Relaxed structures: Bi(0001) on SiO2(110) (rutile structure)

The metal film is strained to fit the substrate, and the learned potential PET-MAD placed it. DFT then relaxed the substrate's upper half and the film's two nearest planes, with the rest of the film rigid.

The substrate's slab alone (96 O and 48 Si atoms), relaxed in r2SCAN+rVV10:
144
Lattice="-11.8098 0 0 5.9049 -10.6716 0 0 0 31.8155" pbc="T T F"
O -2.952 -8.007 5.5
O 2.953 -8.007 5.5
O -2.952 -5.339 5.5
O 2.953 -5.339 5.5
O -8.857 -2.671 5.5
O -2.952 -2.671 5.5
O -8.857 -0.003 5.5
O -2.952 -0.003 5.5
O -4.816 -9.34 6.539
Si -2.952 -9.341 6.499
O -1.088 -9.34 6.537
O 1.089 -9.34 6.539
Si 2.953 -9.341 6.499
O 4.817 -9.34 6.537
O -6.993 -6.672 6.537
O -4.815 -6.672 6.539
Si -2.952 -6.673 6.499
O -1.088 -6.672 6.537
O 1.089 -6.672 6.539
Si 2.953 -6.673 6.499
Si -8.857 -4.005 6.499
O -6.993 -4.004 6.537
O -4.816 -4.004 6.539
Si -2.952 -4.005 6.499
O -1.088 -4.004 6.537
O 1.089 -4.004 6.539
O -10.72 -1.336 6.539
Si -8.857 -1.337 6.499
O -6.993 -1.336 6.537
O -4.816 -1.336 6.539
Si -2.952 -1.337 6.499
O -1.088 -1.336 6.537
Si -5.904 -8.006 6.781
Si 0 -8.006 6.781
Si -5.904 -5.338 6.781
Si 0 -5.338 6.781
Si -5.904 -2.67 6.781
Si 0 -2.67 6.781
Si -5.904 -0.002 6.781
Si 0.001 -0.002 6.781
O -2.952 -8.005 7.809
O 2.953 -8.005 7.809
O -2.952 -5.337 7.809
O 2.953 -5.337 7.809
O -8.857 -2.669 7.809
O -2.952 -2.669 7.809
O -8.857 -0.001 7.809
O -2.952 -0.001 7.809
O -5.905 -8.004 8.478
O 0 -8.004 8.478
O -5.905 -5.336 8.478
O 0 -5.336 8.478
O -5.905 -2.668 8.478
O 0 -2.668 8.478
O -5.905 -0.001 8.478
O 0 -0.001 8.478
Si -5.905 -9.338 9.617
O -4.099 -9.338 9.617
O -1.806 -9.338 9.617
Si 0 -9.338 9.617
O 1.806 -9.338 9.617
O 4.099 -9.338 9.617
Si -2.953 -8.004 9.617
Si 2.952 -8.004 9.617
O -7.711 -6.67 9.617
Si -5.905 -6.67 9.617
O -4.099 -6.67 9.617
O -1.806 -6.67 9.617
Si 0 -6.67 9.617
O 1.806 -6.67 9.617
Si -2.953 -5.336 9.617
Si 2.952 -5.336 9.617
O -7.711 -4.002 9.617
Si -5.905 -4.002 9.617
O -4.099 -4.002 9.617
O -1.806 -4.002 9.617
Si 0 -4.002 9.617
O 1.806 -4.002 9.617
Si -8.857 -2.668 9.617
Si -2.953 -2.668 9.617
O -10.004 -1.334 9.617
O -7.711 -1.334 9.617
Si -5.905 -1.334 9.617
O -4.099 -1.334 9.617
O -1.806 -1.334 9.617
Si 0 -1.334 9.617
Si -8.857 0 9.617
Si -2.953 0 9.617
O -5.905 -8.004 10.756
O 0 -8.004 10.756
O -5.905 -5.336 10.756
O 0 -5.336 10.756
O -5.905 -2.668 10.756
O 0 -2.668 10.756
O -5.905 -0.001 10.756
O 0 -0.001 10.756
O -2.953 -8.005 11.425
O 2.952 -8.005 11.425
O -2.952 -5.337 11.425
O 2.952 -5.337 11.425
O -8.857 -2.669 11.425
O -2.953 -2.669 11.425
O -8.857 -0.001 11.425
O -2.953 -0.001 11.425
Si -5.905 -8.005 12.453
Si 0 -8.005 12.453
Si -5.905 -5.337 12.453
Si 0 -5.337 12.453
Si -5.905 -2.67 12.453
Si 0 -2.67 12.453
Si -5.905 -0.002 12.453
Si 0 -0.002 12.453
O -4.816 -9.339 12.696
Si -2.952 -9.34 12.735
O -1.089 -9.339 12.696
O 1.089 -9.339 12.696
Si 2.953 -9.34 12.735
O 4.816 -9.339 12.696
O -6.994 -6.671 12.696
O -4.816 -6.671 12.696
Si -2.952 -6.672 12.735
O -1.089 -6.671 12.696
O 1.089 -6.671 12.696
Si 2.953 -6.672 12.735
Si -8.857 -4.005 12.735
O -6.994 -4.003 12.696
O -4.816 -4.003 12.696
Si -2.952 -4.005 12.735
O -1.089 -4.003 12.696
O 1.089 -4.003 12.696
O -10.721 -1.336 12.696
Si -8.857 -1.337 12.735
O -6.994 -1.336 12.696
O -4.816 -1.336 12.696
Si -2.952 -1.337 12.735
O -1.089 -1.336 12.696
O -2.952 -8.007 13.734
O 2.953 -8.007 13.734
O -2.952 -5.339 13.734
O 2.953 -5.339 13.734
O -8.857 -2.671 13.734
O -2.952 -2.671 13.734
O -8.857 -0.003 13.734
O -2.952 -0.003 13.734

The strained film alone (42 Bi atoms), relaxed in r2SCAN+rVV10:
42
Lattice="-11.8098 0 0 5.9049 -10.6716 0 0 0 31.8155" pbc="T T F"
Bi -1.19 -9.263 15.982
Bi 3.028 -7.739 15.982
Bi -4.564 -6.214 15.983
Bi -0.346 -4.69 15.982
Bi -7.938 -3.165 15.982
Bi -3.72 -1.641 15.982
Bi -11.312 -0.116 15.983
Bi 1.366 -9.785 17.58
Bi -6.226 -8.26 17.58
Bi -2.008 -6.736 17.58
Bi 2.21 -5.211 17.58
Bi -5.382 -3.686 17.58
Bi -1.165 -2.162 17.58
Bi -8.757 -0.637 17.58
Bi 3.97 -10.352 20.03
Bi -3.622 -8.827 20.03
Bi 0.595 -7.303 20.03
Bi -6.997 -5.778 20.03
Bi -2.779 -4.254 20.03
Bi 1.439 -2.729 20.03
Bi -6.153 -1.205 20.03
Bi -1.092 -9.335 21.643
Bi 3.126 -7.811 21.643
Bi -4.466 -6.287 21.643
Bi -0.248 -4.762 21.643
Bi -7.84 -3.237 21.643
Bi -3.622 -1.713 21.643
Bi -11.215 -0.188 21.643
Bi 1.439 -9.844 24.041
Bi -6.153 -8.319 24.041
Bi -1.935 -6.795 24.041
Bi 2.282 -5.27 24.041
Bi -5.31 -3.746 24.041
Bi -1.092 -2.221 24.041
Bi -8.684 -0.697 24.041
Bi 3.97 -10.352 25.654
Bi -3.622 -8.827 25.654
Bi 0.595 -7.303 25.654
Bi -6.997 -5.778 25.654
Bi -2.779 -4.254 25.654
Bi 1.439 -2.729 25.654
Bi -6.153 -1.205 25.654
